Relaxed crystal structures

YNbO4 (I41/amd), relaxed in PBE:
{"group": "I4_1/amd", "origin": 2, "cell": {"a": 7.297, "c": 6.693}, "sites": [["Y", "4a", 0, 0.75, 0.125], ["Nb", "4b", 0, 0.25, 0.375], ["O", "16h", 0, 0.4421, 0.1941]]}
